Relaxed structures: LaPdAuGe2

Films of LaPdAuGe2 with (100) faces were cut to different thicknesses. Each has the bulk's composition, and bare surfaces. Indices refer to the conventional cell of the ordered crystal (P4/nmm). The in-plane lattice was held at the bulk's, and all atoms relaxed.

LaPdAuGe2 (P4/nmm), relaxed in PBEsol:
{"group": "P4/nmm", "origin": 2, "cell": {"a": 4.394, "c": 10.162}, "sites": [["Au", "2a", 0.25, 0.75, 0], ["Ge", "2b", 0.25, 0.75, 0.5], ["Ge", "2c", 0.25, 0.25, 0.143], ["La", "2c", 0.25, 0.25, 0.7458], ["Pd", "2c", 0.25, 0.25, 0.3822]]}

LaPdAuGe2 (P4/nmm), relaxed in r2SCAN+SOC:
{"group": "P4/nmm", "origin": 2, "cell": {"a": 4.436, "c": 10.213}, "sites": [["Au", "2a", 0.25, 0.75, 0], ["Ge", "2b", 0.25, 0.75, 0.5], ["Ge", "2c", 0.25, 0.25, 0.1421], ["La", "2c", 0.25, 0.25, 0.7468], ["Pd", "2c", 0.25, 0.25, 0.3826]]}

The (100) surface of LaPdAuGe2 (P4/nmm), 4.4 Å film, relaxed in r2SCAN:
10
Lattice="4.4386 0 0 0 10.2314 0 0 0 15.1967" pbc="T T F"
Ge 2.219 5.182 6.448
Au 2.219 10.185 6.407
Ge 0 1.264 6.469
Pd 0 3.886 6.532
La 0 7.621 6.803
La 2.219 2.61 8.394
Ge 0 5.049 8.748
Pd 2.219 6.346 8.664
Ge 2.219 8.968 8.728
Au 0 0.046 8.79

The (100) surface of LaPdAuGe2 (P4/nmm), 4.4 Å film, relaxed in PBEsol:
10
Lattice="4.3936 0 0 0 10.1616 0 0 0 15.1967" pbc="T T F"
Ge 0 1.334 6.428
Ge 2.197 5.159 6.418
Pd 0 3.897 6.518
Au 2.197 10.126 6.522
La 0 7.535 6.842
La 2.197 2.627 8.355
Au 0 0.035 8.675
Pd 2.197 6.264 8.679
Ge 0 5.002 8.778
Ge 2.197 8.828 8.769

The (100) surface of LaPdAuGe2 (P4/nmm), 6.6 Å film, relaxed in r2SCAN:
15
Lattice="4.4386 0 0 0 10.2314 0 0 0 17.3935" pbc="T T F"
Ge 0 1.378 6.445
Ge 2.219 5.159 6.363
Au 2.219 0.077 6.505
Pd 0 3.91 6.612
La 0 7.565 6.594
Au 0 0.009 8.697
La 2.219 2.595 8.697
Ge 0 5.195 8.697
Pd 2.219 6.312 8.697
Ge 2.219 8.759 8.697
Pd 0 3.91 10.782
La 0 7.565 10.8
Au 2.219 0.077 10.889
Ge 0 1.378 10.948
Ge 2.219 5.159 11.03

The (100) surface of LaPdAuGe2 (P4/nmm), 6.6 Å film, relaxed in PBEsol:
15
Lattice="4.3936 0 0 0 10.1616 0 0 0 17.3935" pbc="T T F"
Ge 2.197 5.118 6.385
Au 2.197 0.061 6.549
Ge 0 1.384 6.453
Pd 0 3.88 6.605
La 0 7.532 6.63
Au 0 0.02 8.697
La 2.197 2.574 8.697
Ge 0 5.142 8.697
Pd 2.197 6.266 8.697
Ge 2.197 8.692 8.697
Au 2.197 0.061 10.845
Pd 0 3.88 10.789
La 0 7.532 10.764
Ge 0 1.384 10.94
Ge 2.197 5.118 11.009

The (100) surface of LaPdAuGe2 (P4/nmm), 8.8 Å film, relaxed in r2SCAN:
20
Lattice="4.4386 0 0 0 10.2314 0 0 0 19.5902" pbc="T T F"
Ge 0 1.254 6.375
Ge 2.219 5.161 6.394
Pd 0 3.804 6.479
Au 2.219 10.192 6.481
La 0 7.6 6.635
La 2.219 2.57 8.592
Ge 0 5.077 8.583
Ge 2.219 8.725 8.718
Au 0 10.221 8.733
Pd 2.219 6.262 8.753
Pd 0 3.969 10.838
Au 2.219 0.01 10.857
Ge 0 1.506 10.872
Ge 2.219 5.154 11.008
La 0 7.661 10.998
La 2.219 2.632 12.955
Au 0 0.039 13.109
Pd 2.219 6.427 13.111
Ge 0 5.07 13.196
Ge 2.219 8.977 13.215

The (100) surface of LaPdAuGe2 (P4/nmm), 8.8 Å film, relaxed in PBEsol:
20
Lattice="4.3936 0 0 0 10.1616 0 0 0 19.5902" pbc="T T F"
Ge 0 1.304 6.376
Ge 2.197 5.136 6.409
Pd 0 3.811 6.496
Au 2.197 10.135 6.572
La 0 7.548 6.688
La 2.197 2.56 8.614
Ge 0 5.047 8.613
Pd 2.197 6.233 8.75
Au 0 10.158 8.696
Ge 2.197 8.669 8.778
Ge 0 1.493 10.813
Pd 0 3.928 10.841
Au 2.197 0.004 10.894
Ge 2.197 5.115 10.977
La 0 7.602 10.976
La 2.197 2.613 12.902
Au 0 0.026 13.018
Pd 2.197 6.35 13.094
Ge 0 5.026 13.181
Ge 2.197 8.857 13.214

The (100) surface of LaPdAuGe2 (P4/nmm), 8.8 Å film, relaxed in r2SCAN+SOC:
20
Lattice="4.4357 0 0 0 10.2129 0 0 0 19.5902" pbc="T T F"
Ge 0 1.242 6.374
Ge 2.218 5.152 6.396
Pd 0 3.798 6.474
Au 2.218 10.169 6.516
La 0 7.599 6.633
La 2.218 2.569 8.592
Ge 0 5.072 8.578
Ge 2.218 8.713 8.73
Au 0 10.205 8.731
Pd 2.218 6.252 8.756
Pd 0 3.961 10.835
Au 2.218 0.008 10.859
Ge 0 1.5 10.86
Ge 2.218 5.141 11.012
La 0 7.644 10.999
La 2.218 2.614 12.957
Au 0 0.044 13.074
Pd 2.218 6.415 13.116
Ge 0 5.061 13.195
Ge 2.218 8.971 13.217
